Relaxed surfaces of Ca6Bi2S3 (C2/m)

Miller indices refer to the conventional cell with roughly a = 7.3 Å, b = 12.7 Å, c = 7.4 Å, beta = 109.2°. A slab's termination, or an adsorbate's site, needn't be the most stable one. Unless it was free, the lattice is the bulk crystal's, which may come from another functional.

A (10-1) slab (8 Bi, 24 Ca and 12 S atoms), relaxed in r2SCAN+rVV10:
44
Lattice="8.7561 0 0 0 12.5027 0 0 0 24.5228" pbc="T T F"
Bi 8.632 2.253 7.319
Bi 8.632 10.249 7.319
Ca 2.156 0 7.472
S 4.415 6.251 7.68
Ca 6.407 0 7.823
Ca 2.408 3.981 7.78
Ca 2.408 8.522 7.78
S 4.283 1.95 7.896
Ca 6.157 3.993 7.909
Ca 6.157 8.51 7.909
S 4.283 10.553 7.896
Ca 4.331 6.251 10.506
Ca 8.345 2.242 10.625
Ca 8.345 10.26 10.625
S 6.498 0 10.688
Ca 4.459 2.181 10.708
Ca 4.459 10.322 10.708
Bi 2.013 4.167 10.776
S 6.385 4.26 10.766
S 6.385 8.242 10.766
Bi 2.013 8.336 10.776
Ca 8.428 6.251 11.04
Ca 6.428 0 13.483
Bi 4.087 2.085 13.747
Bi 4.087 10.418 13.747
S 8.471 1.991 13.756
Ca 1.641 4.07 13.815
S 8.358 6.251 13.834
Ca 1.641 8.432 13.815
S 8.471 10.512 13.756
Ca 6.511 4.009 13.898
Ca 6.511 8.494 13.898
Ca 1.768 0 14.017
Ca 8.699 2.258 16.614
S 1.817 4.301 16.627
S 1.817 8.201 16.627
Ca 8.699 10.244 16.614
Ca 3.692 2.271 16.742
Ca 8.449 6.251 16.7
Ca 3.692 10.232 16.742
S 1.684 0 16.843
Ca 3.944 6.251 17.051
Bi 6.224 3.998 17.204
Bi 6.224 8.505 17.204

A (131) slab (8 Bi, 24 Ca and 12 S atoms), relaxed in r2SCAN+rVV10:
44
Lattice="9.6621 0 0 4.1931 11.3185 0 0 0 24.5861" pbc="T T F"
Bi 4.995 1.442 7.387
Bi 11.102 8.734 7.352
Ca 8.097 9.783 7.479
Ca 7.957 0.388 7.847
Ca 1.966 1.973 7.835
S 9.027 3.178 7.767
Ca 9.617 6.04 7.809
S 6.938 6.908 7.838
Ca 4.435 8.14 7.934
S 5.349 10.669 7.909
Ca 6.435 4.091 7.964
Ca 8.944 3.144 10.57
Ca 5.279 1.549 10.73
Ca 7.042 6.779 10.71
S 4.382 7.9 10.721
Ca 11.385 8.862 10.658
Ca 5.067 10.789 10.71
S 7.867 0.38 10.796
Bi 2.257 2.27 10.843
S 6.183 4.151 10.823
Bi 10.093 6.054 10.808
Ca 3.418 5.143 11.043
Ca 4.345 7.951 13.543
Bi 5.505 10.823 13.743
S 5.365 1.395 13.791
Bi 7.332 7.04 13.778
S 11.242 8.942 13.763
Ca 7.953 0.226 13.856
Ca 2.696 2.305 13.876
Ca 6.04 4.232 13.928
S 3.38 5.194 13.865
Ca 10.383 6.314 13.877
Ca 8.481 9.95 14.016
Ca 10.99 9.002 16.622
Ca 5.274 1.387 16.739
S 2.414 2.425 16.678
Ca 3.328 4.954 16.652
S 10.487 6.185 16.748
Ca 7.808 7.053 16.777
S 8.398 9.915 16.819
Ca 5.797 11.12 16.751
Ca 9.328 3.31 17.108
Bi 8.236 0.333 17.199
Bi 6.323 4.359 17.234

A (021) slab (6 Bi, 18 Ca and 9 S atoms), relaxed in r2SCAN+rVV10:
33
Lattice="7.2706 0 0 1.262 9.5794 0 0 0 28.5625" pbc="T T F"
Ca 5.733 1.059 7.752
S 5.94 8.206 8.204
Bi 3.472 2.927 8.299
Ca 4.774 5.77 8.62
Ca 3.699 9.493 9.093
S 2.591 6.888 9.714
Ca 1.344 4.287 10.113
Bi 7.302 1.413 10.303
Ca 7.501 8.008 10.525
S 6.126 5.508 11.051
Ca 4.88 3.02 11.401
Ca 3.611 6.592 12.307
S 2.476 4.009 12.732
Ca 1.067 1.555 13.272
Bi 1.221 8.217 13.482
Ca 7.242 5.352 13.625
S 6.084 2.75 14.281
Ca 4.926 0.148 14.938
Bi 4.939 6.862 15.08
Ca 3.83 3.945 15.29
S 2.421 1.491 15.831
Ca 2.548 8.488 16.256
Ca 7.288 2.48 17.162
S 7.304 9.571 17.512
Ca 5.928 7.071 18.037
Bi 4.866 4.086 18.259
Ca 3.553 1.213 18.449
S 3.568 8.191 18.849
Ca 2.46 5.586 19.469
Ca 1.385 9.309 19.942
Bi 1.426 2.573 20.263
S 7.49 6.873 20.358
Ca 6.435 4.441 20.81
